Relaxed structures from a DFT study of Sn on In's site in InGaZnO4 (P2/m)

They can include metastable forms and reference structures, such as a clean host or a free molecule. Learned potentials proposed many of the starting structures, and made any amorphous part.

A periodic cell (Ga24In23O96SnZn24, charge +1), relaxed in HSE06:
168
Lattice="-9.4983 3.2922 -8.6329 -2.0037 -9.8765 8.6329 -7.7547 6.5843 8.6329" pbc="T T T"
O -11.45 4.937 -5.449
O -8.603 3.293 -5.33
In -10.501 0 -4.317
In -7.625 1.648 -4.329
In -10.5 3.292 -4.325
O -6.647 0 -3.322
O -12.402 3.293 -3.319
O -9.549 -1.645 -3.191
O -9.551 1.648 -3.195
Ga -9.55 -1.644 -1.25
Zn -12.444 0 -1.329
Zn -6.691 0 -1.339
Ga -9.555 1.649 -1.258
Zn -12.445 3.293 -1.335
Zn -6.693 3.291 -1.339
Ga -9.551 4.943 -1.26
Zn -12.441 6.586 -1.328
Ga -3.806 1.641 -1.243
Ga -15.303 8.232 -1.239
O -4.714 -0.013 -1.053
O -10.459 -3.286 -1.033
O -10.463 0 -1.042
O -10.464 3.3 -1.048
O -7.711 -1.637 -0.918
O -13.459 1.647 -0.921
O -7.709 1.645 -0.925
O -13.466 4.936 -0.938
O -9.54 -4.939 0.931
O -3.793 -1.656 0.918
O -3.797 1.638 0.925
O -9.555 1.651 0.911
O -15.298 4.937 0.92
O -9.551 4.941 0.948
O -15.293 8.224 0.919
O -12.545 -3.295 1.042
O -9.545 -1.637 0.952
O -1.045 -0.007 1.033
O -12.54 6.585 1.034
O -6.79 -3.279 1.053
O -12.537 0.001 1.066
O -6.799 0.012 1.078
O -12.538 3.296 1.059
O -6.803 3.282 1.082
Ga -7.697 -4.933 1.242
Ga -13.454 -1.648 1.238
Ga -1.953 -1.649 1.25
Ga -13.448 1.648 1.245
Ga -7.719 1.646 1.216
Ga -13.454 4.942 1.234
Zn -10.563 -6.587 1.314
Zn -10.563 -3.293 1.312
Zn -4.813 -3.292 1.338
Ga -7.705 -1.637 1.253
Zn -10.564 0.006 1.292
Zn -4.811 -0.007 1.318
Zn -10.565 3.294 1.29
Zn -16.312 6.584 1.328
O -7.698 -4.933 3.19
O -13.444 -1.64 3.19
O -7.712 -1.629 3.216
O -1.955 -1.648 3.19
O -13.434 1.648 3.205
O -7.815 1.644 3.215
O -13.444 4.935 3.185
O -7.716 4.92 3.215
O -13.451 8.233 3.182
O -10.603 -3.279 3.305
O -4.856 -3.293 3.321
O -4.863 0.001 3.31
O -10.557 0.086 3.322
O -10.557 3.208 3.32
O -16.354 3.291 3.319
O -4.861 3.287 3.311
O -16.357 6.582 3.311
O -10.602 6.579 3.309
In -6.754 -6.584 4.316
In -9.628 -4.937 4.302
In -3.879 -4.94 4.328
In -12.505 -3.295 4.306
In -6.753 -3.298 4.327
In -9.628 -1.653 4.316
In -15.38 -1.646 4.316
In -3.879 -1.647 4.317
In -12.51 -0.003 4.311
In -6.748 -0.005 4.323
In -15.384 1.647 4.325
Sn -9.629 1.646 4.316
In -3.874 1.645 4.308
In -12.511 3.297 4.309
In -6.748 3.295 4.321
In -15.38 4.939 4.316
In -9.63 4.945 4.316
In -12.506 6.59 4.306
O -8.656 -6.583 5.312
O -2.901 -6.585 5.33
O -14.403 -3.291 5.314
O -8.656 -3.287 5.324
O -2.902 -3.29 5.322
O -14.397 0.005 5.321
O -8.701 0.084 5.312
O -8.701 3.206 5.311
O -14.396 3.291 5.322
O -5.809 -8.235 5.442
O -11.552 -4.935 5.431
O -11.543 -1.628 5.418
O -5.814 -1.643 5.448
O -17.307 1.647 5.449
O -11.444 1.648 5.418
O -5.824 1.644 5.428
O -11.546 4.921 5.417
O -5.807 -4.942 5.451
Zn -2.945 -6.582 7.318
Zn -8.696 -3.303 7.316
Zn -14.444 0.006 7.315
Zn -8.694 -0.002 7.343
Zn -14.447 3.299 7.315
Zn -8.694 3.286 7.341
Zn -8.695 6.585 7.32
Ga -5.809 -4.941 7.397
Ga -5.805 -1.65 7.398
Ga -11.548 -1.639 7.38
Ga -17.305 1.649 7.396
Ga -11.539 1.646 7.417
Ga -5.81 1.644 7.387
Ga -11.554 4.929 7.38
O -6.724 -6.588 7.597
O -12.457 -3.285 7.575
O -6.718 -3.293 7.599
O -18.216 0.002 7.59
O -12.455 0.01 7.551
O -6.721 -0.004 7.574
O -12.46 3.28 7.554
O -6.721 3.291 7.567
O -3.967 -8.23 7.702
O -9.717 -4.948 7.716
O -3.965 -4.932 7.714
O -15.462 -1.643 7.696
O -9.707 -1.649 7.685
O -9.703 1.642 7.721
O -15.462 1.654 7.707
O -9.713 4.929 7.68
O -11.545 -1.636 9.549
O -5.8 -4.941 9.569
O -5.793 -1.644 9.57
O -11.549 1.647 9.558
O -8.805 -3.299 9.69
O -14.538 0.004 9.668
O -8.795 -0.008 9.68
O -8.795 3.292 9.675
Ga -3.957 -8.234 9.869
Ga -9.714 -4.945 9.885
Zn -12.566 -3.282 9.95
Ga -9.708 -1.651 9.893
Ga -15.453 -1.643 9.868
Ga -9.704 1.643 9.89
Zn -6.818 -6.591 9.95
Zn -6.818 -3.294 9.96
Zn -12.566 0.001 9.971
Zn -6.813 -0.001 9.968
O -9.71 -1.65 11.834
O -9.707 1.644 11.828
O -6.859 -3.293 11.951
O -12.606 -0.002 11.953
In -8.757 -3.29 12.96
In -11.634 -1.647 12.964
In -8.758 0 12.957
O -10.659 -3.305 13.96
O -7.818 -4.945 14.075

A periodic cell (Ga24In23O96SnZn24, charge +1), relaxed in DD-r2SCAN (24.7% exact exchange):
168
Lattice="-9.4467 3.2725 -8.5453 -1.9887 -9.8174 8.5453 -7.7065 6.545 8.5453" pbc="T T T"
O -11.385 4.907 -5.395
O -8.555 3.273 -5.279
In -10.442 0 -4.272
In -7.582 1.638 -4.284
In -10.441 3.272 -4.28
O -6.61 0 -3.283
O -12.332 3.273 -3.281
O -9.495 -1.635 -3.155
O -9.498 1.638 -3.16
Zn -12.371 0 -1.306
Zn -6.651 0 -1.315
Zn -12.371 3.273 -1.312
Zn -6.653 3.271 -1.315
Zn -12.367 6.546 -1.305
Ga -9.498 -1.634 -1.23
Ga -9.502 1.639 -1.238
Ga -3.786 1.631 -1.224
Ga -9.498 4.913 -1.239
Ga -15.216 8.183 -1.22
O -10.399 -3.266 -1.019
O -10.403 0 -1.028
O -4.687 -0.013 -1.038
O -10.403 3.28 -1.033
O -7.668 -1.627 -0.909
O -13.383 1.637 -0.911
O -7.667 1.635 -0.917
O -13.39 4.907 -0.929
O -9.483 -4.91 0.923
O -9.488 -1.628 0.944
O -3.769 -1.646 0.909
O -9.498 1.641 0.905
O -3.773 1.628 0.917
O -15.207 4.908 0.912
O -9.494 4.911 0.939
O -15.203 8.175 0.911
O -12.472 -3.275 1.029
O -6.75 -3.26 1.039
O -1.038 -0.006 1.02
O -12.465 3.276 1.045
O -12.468 6.546 1.02
O -12.464 0.001 1.052
O -6.759 0.012 1.064
O -6.763 3.262 1.067
Ga -7.651 -4.904 1.225
Ga -13.374 -1.638 1.221
Ga -7.658 -1.628 1.235
Ga -1.939 -1.639 1.231
Ga -13.368 1.638 1.227
Ga -7.672 1.636 1.2
Ga -13.374 4.913 1.217
Zn -10.503 -6.547 1.294
Zn -10.503 -3.274 1.292
Zn -4.786 -3.273 1.316
Zn -10.504 0.005 1.274
Zn -4.785 -0.008 1.297
Zn -10.505 3.275 1.272
Zn -16.219 6.545 1.307
O -13.371 8.184 3.147
O -7.651 -4.904 3.156
O -13.364 -1.63 3.156
O -7.666 -1.619 3.18
O -1.942 -1.638 3.155
O -13.354 1.639 3.17
O -7.768 1.635 3.18
O -13.365 4.906 3.15
O -7.669 4.891 3.179
O -10.541 -3.259 3.27
O -4.827 -3.273 3.284
O -4.833 0.001 3.274
O -10.494 0.086 3.286
O -10.495 3.188 3.284
O -16.258 3.272 3.282
O -4.832 3.267 3.275
O -16.261 6.543 3.274
O -10.539 6.539 3.272
In -6.713 -6.545 4.273
In -9.57 -4.908 4.259
In -3.855 -4.911 4.284
In -12.431 -3.275 4.264
In -6.712 -3.278 4.283
In -15.289 -1.636 4.273
In -9.571 -1.643 4.273
In -3.854 -1.637 4.274
In -12.436 -0.003 4.269
In -6.707 -0.005 4.279
In -15.293 1.637 4.281
Sn -9.572 1.636 4.273
In -3.85 1.635 4.265
In -12.437 3.278 4.267
In -6.707 3.275 4.277
In -15.289 4.909 4.272
In -9.572 4.915 4.273
In -12.432 6.55 4.263
O -8.604 -6.543 5.263
O -2.882 -6.546 5.28
O -14.318 -3.272 5.265
O -8.604 -3.267 5.274
O -2.883 -3.271 5.272
O -14.312 0.005 5.271
O -8.649 0.084 5.262
O -8.649 3.186 5.26
O -14.31 3.271 5.272
O -5.774 -8.186 5.391
O -11.483 -4.905 5.38
O -5.772 -4.912 5.399
O -11.474 -1.618 5.367
O -5.779 -1.633 5.396
O -17.205 1.638 5.396
O -11.375 1.638 5.366
O -5.789 1.634 5.376
O -11.477 4.892 5.366
Zn -14.356 0.006 7.249
Zn -14.359 3.28 7.249
Zn -2.923 -6.543 7.252
Ga -5.774 -4.912 7.328
Zn -8.641 -3.283 7.251
Ga -11.48 -1.629 7.312
Ga -5.77 -1.64 7.329
Zn -8.638 -0.003 7.274
Ga -17.204 1.639 7.327
Ga -11.471 1.636 7.346
Ga -5.775 1.634 7.319
Zn -8.639 3.267 7.272
Ga -11.486 4.9 7.311
Zn -8.64 6.546 7.254
O -6.681 -6.549 7.525
O -12.382 -3.266 7.503
O -6.676 -3.274 7.526
O -18.107 0.002 7.517
O -12.38 0.011 7.479
O -6.678 -0.004 7.501
O -12.385 3.26 7.482
O -6.679 3.272 7.494
O -3.943 -8.181 7.623
O -9.659 -4.919 7.638
O -3.94 -4.903 7.635
O -15.371 -1.633 7.618
O -9.649 -1.639 7.607
O -15.371 1.644 7.629
O -9.645 1.632 7.641
O -9.655 4.9 7.602
O -5.761 -4.912 9.474
O -11.473 -1.626 9.453
O -5.754 -1.634 9.475
O -11.476 1.637 9.463
O -8.75 -3.279 9.589
O -14.451 0.004 9.567
O -8.74 -0.008 9.579
O -8.74 3.272 9.574
Ga -3.928 -8.185 9.764
Zn -6.776 -6.552 9.842
Ga -9.652 -4.916 9.779
Zn -12.491 -3.262 9.841
Ga -15.358 -1.633 9.763
Ga -9.646 -1.641 9.786
Ga -9.641 1.633 9.784
Zn -6.776 -3.274 9.851
Zn -12.491 0.001 9.861
Zn -6.772 -0.001 9.858
O -9.649 -1.64 11.711
O -9.646 1.634 11.706
O -6.814 -3.274 11.827
O -12.528 -0.002 11.828
In -8.701 -3.27 12.827
In -11.562 -1.638 12.832
In -8.702 0 12.826
O -10.591 -3.286 13.822
O -7.768 -4.915 13.935

A periodic cell (Ga24In23O96SnZn24, charge +1), relaxed in r2SCAN:
168
Lattice="-9.5138 3.2959 -8.5977 -2.0024 -9.8877 8.5977 -7.7605 6.5918 8.5977" pbc="T T T"
O -11.466 4.942 -5.432
O -8.615 3.297 -5.319
In -10.516 0 -4.299
In -7.636 1.65 -4.311
In -10.515 3.296 -4.306
O -6.657 0.001 -3.297
O -12.419 3.296 -3.294
O -9.562 -1.647 -3.171
O -9.564 1.65 -3.176
Zn -12.459 0 -1.311
Zn -6.698 0.001 -1.321
Zn -12.459 3.296 -1.317
Zn -6.7 3.295 -1.321
Zn -12.455 6.593 -1.31
Ga -9.566 -1.645 -1.234
Ga -3.815 1.643 -1.227
Ga -9.57 1.651 -1.242
Ga -9.566 4.948 -1.243
Ga -15.325 8.241 -1.225
O -10.477 -3.289 -1.02
O -10.482 0 -1.029
O -4.726 -0.013 -1.038
O -10.482 3.304 -1.034
O -7.719 -1.638 -0.911
O -13.474 1.649 -0.914
O -7.718 1.647 -0.92
O -13.481 4.942 -0.931
O -9.553 -4.945 0.926
O -3.799 -1.658 0.912
O -9.558 -1.639 0.947
O -3.802 1.639 0.92
O -9.567 1.652 0.909
O -15.318 4.943 0.914
O -9.564 4.946 0.942
O -15.313 8.233 0.914
O -12.554 -3.298 1.03
O -6.792 -3.283 1.039
O -1.04 -0.007 1.02
O -12.547 3.299 1.047
O -12.55 6.593 1.021
O -12.547 0.001 1.054
O -6.801 0.012 1.066
O -6.805 3.285 1.07
Ga -7.703 -4.939 1.228
Ga -1.952 -1.651 1.234
Ga -13.467 -1.65 1.225
Ga -7.71 -1.639 1.239
Ga -13.461 1.65 1.231
Ga -7.725 1.648 1.204
Ga -13.467 4.948 1.22
Zn -10.576 -6.594 1.298
Zn -10.577 -3.297 1.297
Zn -4.819 -3.297 1.321
Zn -10.578 0.005 1.278
Zn -4.817 -0.008 1.302
Zn -10.579 3.299 1.276
Zn -16.333 6.591 1.312
O -7.706 -4.939 3.172
O -13.46 -1.643 3.173
O -7.72 -1.632 3.197
O -1.956 -1.649 3.171
O -7.818 1.646 3.196
O -13.451 1.65 3.186
O -13.461 4.941 3.166
O -7.723 4.927 3.195
O -13.466 8.243 3.163
O -10.615 -3.283 3.282
O -4.86 -3.297 3.298
O -4.866 0 3.287
O -10.569 0.084 3.299
O -10.57 3.214 3.297
O -16.373 3.295 3.295
O -4.864 3.29 3.288
O -16.375 6.59 3.287
O -10.613 6.587 3.285
In -6.76 -6.592 4.299
In -9.638 -4.943 4.285
In -3.881 -4.946 4.311
In -12.519 -3.299 4.291
In -6.759 -3.302 4.31
In -9.638 -1.656 4.3
In -15.397 -1.648 4.299
In -3.881 -1.649 4.3
In -12.524 -0.003 4.295
In -6.753 -0.006 4.306
In -15.401 1.649 4.307
Sn -9.639 1.648 4.299
In -3.877 1.647 4.291
In -12.525 3.301 4.293
In -6.754 3.299 4.303
In -15.397 4.945 4.298
In -9.64 4.951 4.299
In -12.519 6.597 4.289
O -8.665 -6.59 5.302
O -2.902 -6.593 5.319
O -14.419 -3.295 5.304
O -8.665 -3.292 5.314
O -2.903 -3.294 5.311
O -14.414 0.005 5.311
O -8.708 0.082 5.302
O -8.709 3.212 5.3
O -14.413 3.295 5.312
O -5.814 -8.244 5.427
O -11.563 -4.941 5.417
O -5.812 -4.947 5.436
O -11.555 -1.631 5.404
O -5.818 -1.646 5.432
O -17.326 1.649 5.432
O -11.46 1.65 5.403
O -5.827 1.645 5.412
O -11.559 4.928 5.402
Zn -2.944 -6.589 7.3
Zn -8.702 -3.307 7.298
Zn -14.458 0.007 7.297
Zn -8.699 -0.003 7.323
Zn -14.461 3.304 7.297
Zn -8.7 3.29 7.32
Zn -8.701 6.593 7.302
Ga -5.816 -4.947 7.378
Ga -5.811 -1.652 7.378
Ga -11.562 -1.641 7.361
Ga -11.553 1.648 7.395
Ga -5.817 1.646 7.367
Ga -17.326 1.651 7.376
Ga -11.568 4.935 7.36
O -12.473 0.011 7.529
O -12.478 3.283 7.533
O -6.732 3.295 7.544
O -6.734 -6.596 7.577
O -12.474 -3.289 7.554
O -6.728 -3.297 7.578
O -18.24 0.002 7.568
O -6.731 -0.004 7.551
O -3.967 -8.239 7.672
O -9.724 -4.954 7.688
O -3.965 -4.938 7.685
O -9.714 -1.65 7.657
O -15.477 -1.645 7.667
O -9.711 1.643 7.69
O -15.476 1.657 7.678
O -9.72 4.935 7.652
O -5.804 -4.947 9.529
O -11.557 -1.637 9.508
O -5.797 -1.646 9.53
O -11.56 1.649 9.518
O -8.806 -3.303 9.642
O -14.546 0.004 9.619
O -8.796 -0.008 9.632
O -8.796 3.295 9.627
Ga -3.954 -8.243 9.82
Ga -9.719 -4.951 9.835
Ga -9.712 -1.653 9.841
Ga -15.465 -1.645 9.819
Ga -9.708 1.645 9.841
Zn -6.823 -6.599 9.899
Zn -12.578 -3.285 9.898
Zn -6.823 -3.297 9.908
Zn -12.578 0.001 9.919
Zn -6.819 -0.001 9.916
O -9.718 -1.651 11.779
O -9.714 1.646 11.775
O -6.861 -3.297 11.892
O -12.616 -0.002 11.894
In -8.762 -3.293 12.905
In -11.643 -1.649 12.911
In -8.763 0 12.905
O -10.666 -3.309 13.914
O -7.821 -4.949 14.023
